Relaxed structures: Rh(001) on NaTaO3(010) (orthorhombic perovskite structure)

The metal film is strained to fit the substrate, and the learned potential PET-MAD placed it. DFT then relaxed the substrate's upper half and the film's two nearest planes, with the rest of the film rigid.

The interface (16 Na, 48 O, 36 Rh and 16 Ta atoms), relaxed in r2SCAN+rVV10:
116
Lattice="5.4348 5.5038 0 -5.4348 5.5038 0 0 0 34.5709" pbc="T T F"
Na -1.484 3.98 5.5
Na -1.484 9.484 5.5
O 0.295 2.871 5.948
O -3.243 5.152 5.887
O 2.192 5.152 5.887
O 0.295 8.375 5.948
Na -1.618 6.709 6.636
Na 3.817 6.709 6.636
Ta 1.242 4.029 6.962
Ta 1.242 9.533 6.962
O -2.585 2.97 7.484
O 2.85 2.97 7.484
O -0.201 5.275 7.498
O -0.201 10.779 7.498
O 1.143 3.884 9.1
O 1.143 9.388 9.1
O -3.809 6.637 9.268
O 1.625 6.637 9.268
Ta 0.058 0.085 9.435
Ta 0.058 5.589 9.435
Ta -2.64 2.81 9.454
Ta -2.64 8.314 9.454
O -1.131 1.579 9.598
O -1.131 7.083 9.598
O -1.525 4.309 9.819
O 3.91 4.309 9.819
O 2.32 2.685 11.369
Na -0.018 2.945 11.358
O -5.033 5.394 11.372
O 0.402 5.394 11.372
Na -2.691 5.666 11.366
Na 2.743 5.666 11.366
O 2.32 8.188 11.369
Na -0.018 8.449 11.358
O -1.141 1.59 13.015
O -1.576 4.342 13.015
O 3.858 4.342 13.015
O -1.141 7.094 13.015
Ta 0 0 13.305
Ta -2.717 2.752 13.305
Ta 2.717 2.752 13.305
Ta 0 5.504 13.305
O 1.143 3.915 13.591
O -3.856 6.67 13.626
O 1.571 6.669 13.631
O 1.14 9.419 13.59
Na 0.029 2.61 15.243
O -2.312 2.869 15.239
Na -2.741 5.306 15.242
Na 2.711 5.314 15.242
O -0.428 5.55 15.24
O 5.045 5.585 15.248
Na 0.033 8.097 15.236
O -2.299 8.393 15.249
O 1.205 3.959 16.798
O 1.198 9.469 16.783
O 1.574 6.672 16.941
O -3.827 6.707 17.006
Ta 0.069 5.449 17.14
Ta -5.327 5.483 17.147
Ta -2.635 8.201 17.183
Ta 2.75 8.155 17.163
O -1.102 1.623 17.357
O -1.083 7.132 17.357
O -1.577 4.349 17.512
O 3.889 4.408 17.526
O 2.561 3.05 19.125
O 0.127 5.259 19.101
O 2.465 8.466 19.104
O 0.192 10.797 19.132
Ta -1.451 4.139 19.607
Ta 3.966 4.374 19.645
Na 1.031 7.003 20.24
Na 1.382 1.41 20.253
O 3.002 5.643 20.502
Na 1.295 4.179 20.62
O -2.325 5.363 20.578
O -0.508 2.948 20.672
O -0.709 8.77 20.907
Na 1.297 9.658 20.874
Rh -0.267 2.629 22.804
Rh 3.342 6.189 22.828
Rh -1.169 9.078 23.054
Rh 1.601 4.413 23.173
Rh -1.016 5.233 23.221
Rh -2.833 3.39 23.281
Rh -4.841 5.468 23.288
Rh 0.767 7.094 23.291
Rh -3.04 7.282 23.266
Rh 0.648 1.708 25.145
Rh -2.942 5.354 25.099
Rh -1.123 7.18 25.112
Rh 0.691 9.021 25.099
Rh -1.112 3.507 25.203
Rh 2.539 3.495 25.247
Rh 4.29 5.336 25.162
Rh 2.535 7.161 25.173
Rh 0.677 5.36 25.258
Rh -1.121 1.677 27.13
Rh -2.933 3.512 27.13
Rh 0.69 3.512 27.13
Rh -4.744 5.346 27.13
Rh -1.121 5.346 27.13
Rh 2.502 5.346 27.13
Rh -2.933 7.181 27.13
Rh 0.69 7.181 27.13
Rh -1.121 9.015 27.13
Rh 0.69 1.677 29.024
Rh -1.121 3.511 29.024
Rh 2.502 3.512 29.024
Rh -2.933 5.346 29.024
Rh 0.69 5.346 29.024
Rh 4.314 5.346 29.024
Rh -1.121 7.181 29.024
Rh 2.502 7.181 29.024
Rh 0.69 9.015 29.024

The substrate's slab alone (16 Na, 48 O and 16 Ta atoms), relaxed in r2SCAN+rVV10:
80
Lattice="5.4348 5.5038 0 -5.4348 5.5038 0 0 0 34.5709" pbc="T T F"
Na -1.484 3.98 5.5
Na -1.484 9.484 5.5
O 0.295 2.871 5.948
O -3.243 5.152 5.887
O 2.192 5.152 5.887
O 0.295 8.375 5.948
Na -1.618 6.709 6.636
Na 3.817 6.709 6.636
Ta 1.242 4.029 6.962
Ta 1.242 9.533 6.962
O -2.585 2.97 7.484
O 2.85 2.97 7.484
O -0.201 5.275 7.498
O -0.201 10.779 7.498
O 1.143 3.884 9.1
O 1.143 9.388 9.1
O -3.809 6.637 9.268
O 1.625 6.637 9.268
Ta 0.058 0.085 9.435
Ta 0.058 5.589 9.435
Ta -2.64 2.81 9.454
Ta -2.64 8.314 9.454
O -1.131 1.579 9.598
O -1.131 7.083 9.598
O -1.525 4.309 9.819
O 3.91 4.309 9.819
O 2.32 2.685 11.369
Na -0.018 2.945 11.358
O -5.033 5.394 11.372
O 0.402 5.394 11.372
Na -2.691 5.666 11.366
Na 2.743 5.666 11.366
O 2.32 8.188 11.369
Na -0.018 8.449 11.358
O -1.141 1.59 13.015
O -1.576 4.342 13.015
O 3.858 4.342 13.015
O -1.141 7.094 13.015
Ta 0 0 13.305
Ta -2.717 2.752 13.305
Ta 2.717 2.752 13.305
Ta 0 5.504 13.305
O 1.137 3.908 13.578
O -3.855 6.663 13.618
O 1.579 6.663 13.618
O 1.137 9.412 13.577
Na 0.026 2.595 15.241
O -2.317 2.874 15.235
O -0.401 5.562 15.24
O 5.036 5.563 15.238
Na 0.024 8.099 15.24
O -2.319 8.379 15.239
Na -2.734 5.312 15.254
Na 2.701 5.314 15.255
O 1.19 3.951 16.797
O 1.192 9.454 16.788
O -3.849 6.683 17.01
O 1.58 6.679 17.007
Ta 0.071 5.45 17.157
Ta -5.356 5.452 17.154
Ta -2.662 8.179 17.175
Ta 2.771 8.172 17.17
O -1.097 1.619 17.327
O -1.097 7.125 17.336
O -1.58 4.374 17.513
O 3.864 4.374 17.515
O -2.918 2.971 19.107
O 2.522 2.985 19.118
O 0.122 5.292 19.127
O 0.139 10.797 19.121
Ta -1.484 4.224 19.647
Ta 3.982 4.223 19.648
Na 1.156 1.51 19.99
Na 1.128 7.041 19.982
O -0.531 3.096 20.712
O -2.442 5.374 20.664
O 3.035 5.375 20.669
O -0.502 8.597 20.718
Na 1.256 4.243 21.037
Na -4.191 4.256 21.198

The strained film alone (36 Rh atoms), relaxed in r2SCAN+rVV10:
36
Lattice="5.4348 5.5038 0 -5.4348 5.5038 0 0 0 34.5709" pbc="T T F"
Rh -0.213 2.594 23.006
Rh 1.599 4.427 23.013
Rh 3.405 6.271 23.007
Rh -2.838 3.411 23.245
Rh -4.834 5.444 23.248
Rh 0.775 7.087 23.248
Rh -3.017 7.277 23.25
Rh -1.215 9.119 23.248
Rh -1.031 5.247 23.251
Rh -2.934 5.347 25.111
Rh -1.12 7.18 25.114
Rh 0.692 9.014 25.11
Rh 0.685 1.678 25.206
Rh -1.119 3.514 25.216
Rh 2.496 3.513 25.211
Rh 0.697 5.345 25.209
Rh 4.312 5.346 25.216
Rh 2.507 7.181 25.208
Rh -1.121 1.677 27.13
Rh -2.933 3.512 27.13
Rh 0.69 3.512 27.13
Rh -4.744 5.346 27.13
Rh -1.121 5.346 27.13
Rh 2.502 5.346 27.13
Rh -2.933 7.181 27.13
Rh 0.69 7.181 27.13
Rh -1.121 9.015 27.13
Rh 0.69 1.677 29.024
Rh -1.121 3.511 29.024
Rh 2.502 3.512 29.024
Rh -2.933 5.346 29.024
Rh 0.69 5.346 29.024
Rh 4.314 5.346 29.024
Rh -1.121 7.181 29.024
Rh 2.502 7.181 29.024
Rh 0.69 9.015 29.024

The substrate's slab alone (16 Na, 48 O and 16 Ta atoms), relaxed in r2SCAN+rVV10:
80
Lattice="5.4348 5.5038 0 -5.4348 5.5038 0 0 0 34.5709" pbc="T T F"
Na -1.484 3.98 5.5
Na -1.484 9.484 5.5
O 0.295 2.871 5.948
O -3.243 5.152 5.887
O 2.192 5.152 5.887
O 0.295 8.375 5.948
Na -1.618 6.709 6.636
Na 3.817 6.709 6.636
Ta 1.242 4.029 6.962
Ta 1.242 9.533 6.962
O -2.585 2.97 7.484
O 2.85 2.97 7.484
O -0.201 5.275 7.498
O -0.201 10.779 7.498
O 1.143 3.884 9.1
O 1.143 9.388 9.1
O -3.809 6.637 9.268
O 1.625 6.637 9.268
Ta 0.058 0.085 9.435
Ta 0.058 5.589 9.435
Ta -2.64 2.81 9.454
Ta -2.64 8.314 9.454
O -1.131 1.579 9.598
O -1.131 7.083 9.598
O -1.525 4.309 9.819
O 3.91 4.309 9.819
O 2.32 2.685 11.369
Na -0.018 2.945 11.358
O -5.033 5.394 11.372
O 0.402 5.394 11.372
Na -2.691 5.666 11.366
Na 2.743 5.666 11.366
O 2.32 8.188 11.369
Na -0.018 8.449 11.358
O -1.141 1.59 13.015
O -1.576 4.342 13.015
O 3.858 4.342 13.015
O -1.141 7.094 13.015
Ta 0 0 13.305
Ta -2.717 2.752 13.305
Ta 2.717 2.752 13.305
Ta 0 5.504 13.305
O 1.136 3.907 13.576
O -3.855 6.663 13.619
O 1.58 6.663 13.619
O 1.136 9.411 13.576
Na 0.026 2.593 15.24
O -2.318 2.874 15.237
O -0.4 5.564 15.239
O 5.035 5.564 15.239
Na 0.026 8.096 15.24
O -2.318 8.377 15.237
Na -2.734 5.311 15.255
Na 2.701 5.311 15.255
O 1.189 3.949 16.792
O 1.189 9.453 16.792
O -3.852 6.68 17.01
O 1.583 6.68 17.01
Ta -5.359 5.447 17.156
Ta 0.076 5.447 17.156
Ta -2.66 8.173 17.174
Ta 2.775 8.173 17.174
O -1.094 1.623 17.334
O -1.094 7.126 17.334
O -1.579 4.377 17.511
O 3.856 4.377 17.511
O -2.918 2.98 19.11
O 2.517 2.98 19.11
O 0.124 5.295 19.126
O 0.124 10.799 19.126
Ta -1.483 4.235 19.648
Ta 3.952 4.235 19.648
Na 1.088 1.558 19.97
Na 1.088 7.062 19.97
O -0.531 3.116 20.726
O -2.435 5.391 20.659
O 2.999 5.391 20.659
O -0.531 8.62 20.726
Na -4.212 4.291 21.133
Na 1.223 4.291 21.133

The strained film alone (36 Rh atoms), relaxed in r2SCAN+rVV10:
36
Lattice="5.4348 5.5038 0 -5.4348 5.5038 0 0 0 34.5709" pbc="T T F"
Rh -0.665 2.142 23.285
Rh -2.477 3.977 23.285
Rh 1.146 3.977 23.285
Rh -4.288 5.812 23.285
Rh -0.665 5.812 23.285
Rh 2.958 5.812 23.285
Rh -2.477 7.646 23.285
Rh 1.146 7.646 23.285
Rh -0.665 9.481 23.285
Rh 1.144 2.141 25.208
Rh -0.668 3.976 25.208
Rh 2.956 3.976 25.208
Rh -2.479 5.81 25.208
Rh 1.144 5.81 25.208
Rh 4.767 5.81 25.208
Rh -0.668 7.645 25.208
Rh 2.956 7.645 25.208
Rh 1.144 9.479 25.208
Rh -0.668 2.141 27.171
Rh -2.48 3.976 27.171
Rh 1.143 3.976 27.171
Rh -4.291 5.811 27.171
Rh -0.668 5.811 27.171
Rh 2.955 5.811 27.171
Rh -2.48 7.645 27.171
Rh 1.143 7.645 27.171
Rh -0.668 9.48 27.171
Rh 1.143 2.141 29.065
Rh -0.668 3.976 29.065
Rh 2.955 3.976 29.065
Rh -2.48 5.811 29.065
Rh 1.143 5.811 29.065
Rh 4.766 5.811 29.065
Rh -0.668 7.645 29.065
Rh 2.955 7.645 29.065
Rh 1.143 9.48 29.065
